Relaxed structures from a DFT study of the reaction Sn (adatom) + Ge (top layer) → Sn (top layer) + Ge (adatom) (incorporation of an adatom) on clean Ge(001)-2×1

They can include metastable forms and reference structures, such as a clean host or a free molecule. Learned potentials proposed many of the starting structures, and made any amorphous part.

A slab (Ge112H32Sn), relaxed in r2SCAN+rVV10 with the first 64 atoms held:
145
Lattice="16.001 0 0 0 16.001 0 0 0 25" pbc="T T F"
H 2 0.829 6
H 6 0.829 6
H 10.001 0.829 6
H 14.001 0.829 6
H 2 3.171 6
H 6 3.171 6
H 10.001 3.171 6
H 14.001 3.171 6
H 2 4.829 6
H 6 4.829 6
H 10.001 4.829 6
H 14.001 4.829 6
H 2 7.171 6
H 6 7.171 6
H 10.001 7.171 6
H 14.001 7.171 6
H 2 8.83 6
H 6 8.83 6
H 10.001 8.83 6
H 14.001 8.83 6
H 2 11.172 6
H 6 11.172 6
H 10.001 11.172 6
H 14.001 11.172 6
H 2 12.83 6
H 6 12.83 6
H 10.001 12.83 6
H 14.001 12.83 6
H 2 15.172 6
H 6 15.172 6
H 10.001 15.172 6
H 14.001 15.172 6
Ge 2 2 7
Ge 6 2 7
Ge 10.001 2 7
Ge 14.001 2 7
Ge 2 6 7
Ge 6 6 7
Ge 10.001 6 7
Ge 14.001 6 7
Ge 2 10.001 7
Ge 6 10.001 7
Ge 10.001 10.001 7
Ge 14.001 10.001 7
Ge 2 14.001 7
Ge 6 14.001 7
Ge 10.001 14.001 7
Ge 14.001 14.001 7
Ge 0 2 8.414
Ge 4 2 8.414
Ge 8.001 2 8.414
Ge 12.001 2 8.414
Ge 0 6 8.414
Ge 4 6 8.414
Ge 8.001 6 8.414
Ge 12.001 6 8.414
Ge 0 10.001 8.414
Ge 4 10.001 8.414
Ge 8.001 10.001 8.414
Ge 12.001 10.001 8.414
Ge 0 14.001 8.414
Ge 4 14.001 8.414
Ge 8.001 14.001 8.414
Ge 12.001 14.001 8.414
Ge 12.067 0 9.821
Ge 4.013 4.003 9.827
Ge 7.941 4.003 9.831
Ge 12.02 3.999 9.822
Ge 15.951 4.006 9.833
Ge 4.057 8 9.822
Ge 8.006 7.991 9.808
Ge 12.054 7.999 9.827
Ge 15.974 7.995 9.818
Ge 4.007 12.002 9.82
Ge 7.954 12.009 9.812
Ge 12.014 12.003 9.817
Ge 15.935 12.005 9.819
Ge 0 15.999 9.838
Ge 4.053 15.999 9.833
Ge 7.975 15.996 9.836
Ge 9.98 3.999 11.148
Ge 2.016 8.006 11.136
Ge 1.961 12.043 11.144
Ge 9.976 11.999 11.145
Ge 10.035 15.998 11.138
Ge 1.981 4.014 11.173
Ge 10.026 8 11.163
Ge 2.039 15.983 11.187
Ge 14.033 0 11.327
Ge 5.964 3.985 11.334
Ge 13.977 3.994 11.326
Ge 6.053 7.971 11.288
Ge 14.02 8 11.326
Ge 5.984 12.035 11.288
Ge 13.965 12.016 11.315
Ge 6.01 15.975 11.35
Ge 10.007 1.994 12.531
Ge 1.895 10.017 12.487
Ge 10.003 14.001 12.531
Ge 2.003 2.009 12.553
Ge 2.032 6.04 12.567
Ge 9.999 5.993 12.551
Ge 9.967 10.007 12.55
Ge 2.039 13.989 12.603
Ge 6.05 10.002 12.656
Ge 5.999 1.983 12.797
Ge 14.009 1.998 12.791
Ge 6.019 5.992 12.789
Ge 13.993 5.992 12.782
Ge 13.962 10.015 12.76
Ge 5.958 13.978 12.84
Ge 14.013 14.007 12.79
Ge 3.921 9.968 13.839
Ge 3.92 1.828 14.149
Ge 11.921 1.872 14.125
Ge 0.091 2.122 14.142
Ge 8.092 2.096 14.119
Ge 8.084 5.773 14.124
Ge 0.084 5.868 14.124
Ge 11.924 6.135 14.148
Ge 11.902 9.881 14.128
Ge 0.024 10.199 14.116
Ge 8.034 10.219 14.115
Ge 0.085 13.858 14.143
Ge 8.081 13.882 14.115
Ge 11.92 14.131 14.123
Ge 3.957 6.091 14.173
Ge 3.881 13.975 14.24
Ge 11.013 3.995 14.915
Ge 0.848 8.048 14.891
Ge 10.994 12.013 14.914
Ge 0.992 15.984 14.914
Ge 8.996 15.986 14.902
Ge 3.014 3.954 14.961
Sn 9.007 8.008 15.121
Ge 3.095 11.87 15.392
Ge 3.278 8.126 15.49
Ge 11.383 -0.001 15.737
Ge 8.624 3.936 15.743
Ge 0.613 4.002 15.748
Ge 8.595 12.047 15.74
Ge 11.642 8.017 15.82
Ge 0.558 11.992 15.783
Ge 3.363 15.953 15.751
Ge 4.641 10.149 16.306

A slab (Ge112H32Sn), relaxed in r2SCAN+rVV10 with the first 64 atoms held:
145
Lattice="16.001 0 0 0 16.001 0 0 0 25" pbc="T T F"
H 2 0.829 6
H 6 0.829 6
H 10.001 0.829 6
H 14.001 0.829 6
H 2 3.171 6
H 6 3.171 6
H 10.001 3.171 6
H 14.001 3.171 6
H 2 4.829 6
H 6 4.829 6
H 10.001 4.829 6
H 14.001 4.829 6
H 2 7.171 6
H 6 7.171 6
H 10.001 7.171 6
H 14.001 7.171 6
H 2 8.83 6
H 6 8.83 6
H 10.001 8.83 6
H 14.001 8.83 6
H 2 11.172 6
H 6 11.172 6
H 10.001 11.172 6
H 14.001 11.172 6
H 2 12.83 6
H 6 12.83 6
H 10.001 12.83 6
H 14.001 12.83 6
H 2 15.172 6
H 6 15.172 6
H 10.001 15.172 6
H 14.001 15.172 6
Ge 2 2 7
Ge 6 2 7
Ge 10.001 2 7
Ge 14.001 2 7
Ge 2 6 7
Ge 6 6 7
Ge 10.001 6 7
Ge 14.001 6 7
Ge 2 10.001 7
Ge 6 10.001 7
Ge 10.001 10.001 7
Ge 14.001 10.001 7
Ge 2 14.001 7
Ge 6 14.001 7
Ge 10.001 14.001 7
Ge 14.001 14.001 7
Ge 0 2 8.414
Ge 4 2 8.414
Ge 8.001 2 8.414
Ge 12.001 2 8.414
Ge 0 6 8.414
Ge 4 6 8.414
Ge 8.001 6 8.414
Ge 12.001 6 8.414
Ge 0 10.001 8.414
Ge 4 10.001 8.414
Ge 8.001 10.001 8.414
Ge 12.001 10.001 8.414
Ge 0 14.001 8.414
Ge 4 14.001 8.414
Ge 8.001 14.001 8.414
Ge 12.001 14.001 8.414
Ge 0.008 0.01 9.805
Ge 4.062 0.002 9.817
Ge 7.979 0.006 9.818
Ge 12.059 0 9.816
Ge 4.015 3.999 9.821
Ge 7.952 3.996 9.839
Ge 12.017 3.995 9.83
Ge 15.938 3.999 9.825
Ge 4.065 8 9.827
Ge 7.998 8.002 9.838
Ge 12.048 8.002 9.843
Ge 15.972 8.006 9.837
Ge 4.008 11.999 9.817
Ge 7.937 11.996 9.825
Ge 12.014 12 9.82
Ge 15.951 11.993 9.807
Ge 2.037 0 11.146
Ge 1.971 4.003 11.142
Ge 2.028 8.003 11.143
Ge 1.968 11.998 11.14
Ge 9.972 11.95 11.146
Ge 10.023 15.989 11.134
Ge 9.987 3.985 11.18
Ge 10.027 8.015 11.2
Ge 6.022 -0.002 11.32
Ge 14.051 0.031 11.277
Ge 5.97 3.999 11.327
Ge 13.971 4.01 11.335
Ge 6.035 7.998 11.336
Ge 5.957 11.991 11.315
Ge 13.991 11.976 11.291
Ge 14.01 8.028 11.357
Ge 2.009 2.003 12.531
Ge 1.998 6.003 12.531
Ge 1.994 10.002 12.537
Ge 1.979 13.998 12.529
Ge 9.908 13.975 12.483
Ge 10.042 1.953 12.568
Ge 9.994 5.987 12.572
Ge 10.027 10.012 12.619
Ge 14.06 14.016 12.659
Ge 5.994 1.997 12.783
Ge 14.03 1.998 12.785
Ge 5.998 5.99 12.796
Ge 13.998 6.009 12.796
Ge 6 10.004 12.789
Ge 13.959 10.036 12.836
Ge 5.964 13.995 12.764
Ge 11.93 14.056 13.843
Ge 3.914 1.868 14.134
Ge 0.102 2.136 14.127
Ge 8.088 2.113 14.121
Ge 8.074 5.798 14.141
Ge 0.088 5.881 14.126
Ge 3.91 6.131 14.127
Ge 3.911 9.874 14.126
Ge 0.073 10.145 14.126
Ge 8.062 10.246 14.133
Ge 8.035 13.825 14.104
Ge 0.056 13.876 14.12
Ge 3.891 14.123 14.115
Ge 11.968 1.914 14.173
Ge 11.931 6.183 14.164
Ge 11.889 10.026 14.247
Ge 3.014 4.002 14.915
Ge 0.98 8.017 14.913
Ge 2.997 11.997 14.916
Ge 0.973 15.997 14.907
Ge 8.871 15.957 14.879
Ge 11.016 4.049 14.958
Sn 9.032 8.029 15.134
Ge 11.086 12.14 15.395
Ge 11.293 15.886 15.504
Ge 8.619 3.949 15.748
Ge 0.622 4.009 15.742
Ge 3.372 8.005 15.738
Ge 0.595 12.013 15.743
Ge 3.366 15.989 15.737
Ge 11.652 8.06 15.848
Ge 8.548 12.066 15.786
Ge 12.653 13.836 16.299
